Relaxed crystal structures

TaMo2Sb (P4/nmm), relaxed in r2SCAN:
{"group": "P4/nmm", "origin": 2, "cell": {"a": 3.261, "c": 14.34}, "sites": [["Mo", "2c", 0.25, 0.25, 0.0508], ["Ta", "2c", 0.25, 0.25, 0.8328], ["Mo", "2c", 0.25, 0.25, 0.2717], ["Sb", "2c", 0.25, 0.25, 0.6127]]}

TaMo2Sn (P4/nmm), no spin, relaxed in r2SCAN:
{"group": "P4/nmm", "origin": 2, "cell": {"a": 3.304, "c": 12.92}, "sites": [["Mo", "2c", 0.25, 0.25, 0.0573], ["Ta", "2c", 0.25, 0.25, 0.8165], ["Mo", "2c", 0.25, 0.25, 0.3019], ["Sn", "2c", 0.25, 0.25, 0.5798]]}

Ta4Mo9Sb4 (C2/m), relaxed in r2SCAN:
{"group": "C2/m", "cell": {"a": 26.267, "b": 3.297, "c": 7.18, "beta": 97.57}, "sites": [["Mo", "2a", 0, 0, 0], ["Mo", "4i", 0.5278, 0, 0.7149], ["Ta", "4i", 0.054, 0, 0.4281], ["Mo", "4i", 0.5776, 0, 0.1341], ["Ta", "4i", 0.1105, 0, 0.857], ["Mo", "4i", 0.6387, 0, 0.5718], ["Sb", "4i", 0.1578, 0, 0.2744], ["Mo", "4i", 0.6962, 0, 0.0223], ["Sb", "4i", 0.2171, 0, 0.7312]]}

Ta4Mo9Sb2As2 (C2/m), no spin, relaxed in r2SCAN:
{"group": "C2/m", "cell": {"a": 25.861, "b": 3.265, "c": 6.985, "beta": 94.53}, "sites": [["Mo", "2a", 0, 0, 0], ["Mo", "4i", 0.5288, 0, 0.7129], ["Ta", "4i", 0.0553, 0, 0.4225], ["Mo", "4i", 0.5806, 0, 0.1278], ["Ta", "4i", 0.1132, 0, 0.8419], ["Mo", "4i", 0.6451, 0, 0.5409], ["As", "4i", 0.1527, 0, 0.2468], ["Mo", "4i", 0.6965, 0, 0.024], ["Sb", "4i", 0.2213, 0, 0.7144]]}

Ta4Mo9Sb2As2 (C2/m), no spin, relaxed in r2SCAN:
{"group": "C2/m", "cell": {"a": 25.76, "b": 3.265, "c": 7.179, "beta": 99.31}, "sites": [["Mo", "2a", 0, 0, 0], ["Mo", "4i", 0.5284, 0, 0.7173], ["Ta", "4i", 0.0557, 0, 0.4331], ["Mo", "4i", 0.5805, 0, 0.1448], ["Ta", "4i", 0.1116, 0, 0.8695], ["Mo", "4i", 0.6437, 0, 0.5889], ["Sb", "4i", 0.1646, 0, 0.2928], ["Mo", "4i", 0.7003, 0, 0.0296], ["As", "4i", 0.2123, 0, 0.7608]]}

Ta2Mo11As4 (C2/m), relaxed in r2SCAN:
{"group": "C2/m", "cell": {"a": 25.399, "b": 3.231, "c": 6.904, "beta": 96.93}, "sites": [["Mo", "2a", 0, 0, 0], ["Mo", "4i", 0.53, 0, 0.7134], ["Mo", "4i", 0.0544, 0, 0.4287], ["Mo", "4i", 0.5813, 0, 0.1433], ["Mo", "4i", 0.1118, 0, 0.8581], ["Mo", "4i", 0.6436, 0, 0.567], ["As", "4i", 0.1574, 0, 0.2759], ["Ta", "4i", 0.6986, 0, 0.0346], ["As", "4i", 0.2138, 0, 0.7356]]}

Ta4Mo9As4 (C2/m), no spin, relaxed in r2SCAN:
{"group": "C2/m", "cell": {"a": 25.45, "b": 3.236, "c": 6.965, "beta": 96.33}, "sites": [["Mo", "2a", 0, 0, 0], ["Mo", "4i", 0.5291, 0, 0.7164], ["Ta", "4i", 0.0565, 0, 0.4284], ["Mo", "4i", 0.5834, 0, 0.1395], ["Ta", "4i", 0.1143, 0, 0.8547], ["Mo", "4i", 0.6495, 0, 0.5614], ["As", "4i", 0.1581, 0, 0.2644], ["Mo", "4i", 0.7004, 0, 0.0293], ["As", "4i", 0.2166, 0, 0.741]]}

TaMo2Ga (P4/nmm), relaxed in PBEsol:
{"group": "P4/nmm", "origin": 2, "cell": {"a": 3.225, "c": 12.082}, "sites": [["Mo", "2c", 0.25, 0.25, 0.0607], ["Ta", "2c", 0.25, 0.25, 0.8029], ["Mo", "2c", 0.25, 0.25, 0.3191], ["Ga", "2c", 0.25, 0.25, 0.561]]}

ThMo2 (Fd-3m), relaxed in PBEsol:
{"group": "Fd-3m", "origin": 2, "cell": {"a": 7.827}, "sites": [["Th", "8a", 0.125, 0.125, 0.125], ["Mo", "16d", 0.5, 0.5, 0.5]]}

ScZrMo4 (F-43m), relaxed in r2SCAN:
{"group": "F-43m", "cell": {"a": 7.579}, "sites": [["Zr", "4a", 0, 0, 0], ["Sc", "4c", 0.25, 0.25, 0.25], ["Mo", "16e", 0.6247, 0.6247, 0.6247]]}

Nb2Mo4GaSb (Pmmm), relaxed in r2SCAN:
{"group": "Pmmm", "cell": {"a": 5.075, "b": 5.091, "c": 5.078}, "sites": [["Sb", "1a", 0, 0, 0], ["Ga", "1h", 0.5, 0.5, 0.5], ["Mo", "2j", 0.2573, 0, 0.5], ["Mo", "2o", 0.5, 0.2534, 0], ["Nb", "2r", 0, 0.5, 0.2528]]}

ScWMo2 (P4/nmm), relaxed in PBEsol:
{"group": "P4/nmm", "origin": 2, "cell": {"a": 3.158, "c": 13.742}, "sites": [["Mo", "2c", 0.25, 0.25, 0.0541], ["W", "2c", 0.25, 0.25, 0.827], ["Mo", "2c", 0.25, 0.25, 0.2799], ["Sc", "2c", 0.25, 0.25, 0.5945]]}

ScWMo2 (P4/nmm), relaxed in r2SCAN:
{"group": "P4/nmm", "origin": 2, "cell": {"a": 3.181, "c": 13.886}, "sites": [["Mo", "2c", 0.25, 0.25, 0.054], ["W", "2c", 0.25, 0.25, 0.8279], ["Mo", "2c", 0.25, 0.25, 0.278], ["Sc", "2c", 0.25, 0.25, 0.5956]]}

Sc2WMo4 (I4/mmm), relaxed in r2SCAN:
{"group": "I4/mmm", "cell": {"a": 3.175, "c": 24.722}, "sites": [["W", "2a", 0, 0, 0], ["Mo", "4e", 0, 0, 0.4357], ["Mo", "4e", 0, 0, 0.1251], ["Sc", "4e", 0, 0, 0.3036]]}

ScWMo2 (Fm-3m), relaxed in r2SCAN:
{"group": "Fm-3m", "cell": {"a": 6.41}, "sites": [["Sc", "4a", 0, 0, 0], ["W", "4b", 0.5, 0.5, 0.5], ["Mo", "8c", 0.25, 0.25, 0.25]]}
